Relaxed structures from a DFT study of gaseous Ca(O2CH); name: (formato)calcium

They can include metastable forms and fragments. An ion may have rearranged or come apart. Learned potentials proposed many of the starting structures.

The neutral form of Ca(O2CH) (1 C, 1 Ca, 1 H and 2 O atoms, doublet), relaxed in ωB97X-D3(BJ):
5
pbc="F F F"
Ca 0.706 -1.897 -0.386
O 0.94 0.375 -0.458
C -0.186 0.499 0.102
O -0.897 -0.49 0.434
H -0.563 1.513 0.309

The cation of Ca(O2CH) (1 C, 1 Ca, 1 H and 2 O atoms, charge +1, singlet), relaxed in ωB97X-D3(BJ):
5
pbc="F F F"
Ca 0.544 -0.114 -1.882
O 1.067 0.228 0.192
C -0.147 0.031 0.51
O -1.012 -0.237 -0.381
H -0.451 0.092 1.561

The anion of Ca(O2CH) (1 C, 1 Ca, 1 H and 2 O atoms, charge -1, singlet), relaxed in ωB97X-D3(BJ):
5
pbc="F F F"
Ca 0.757 -1.974 -0.406
O 0.925 0.414 -0.458
C -0.195 0.509 0.105
O -0.901 -0.475 0.446
H -0.586 1.526 0.314
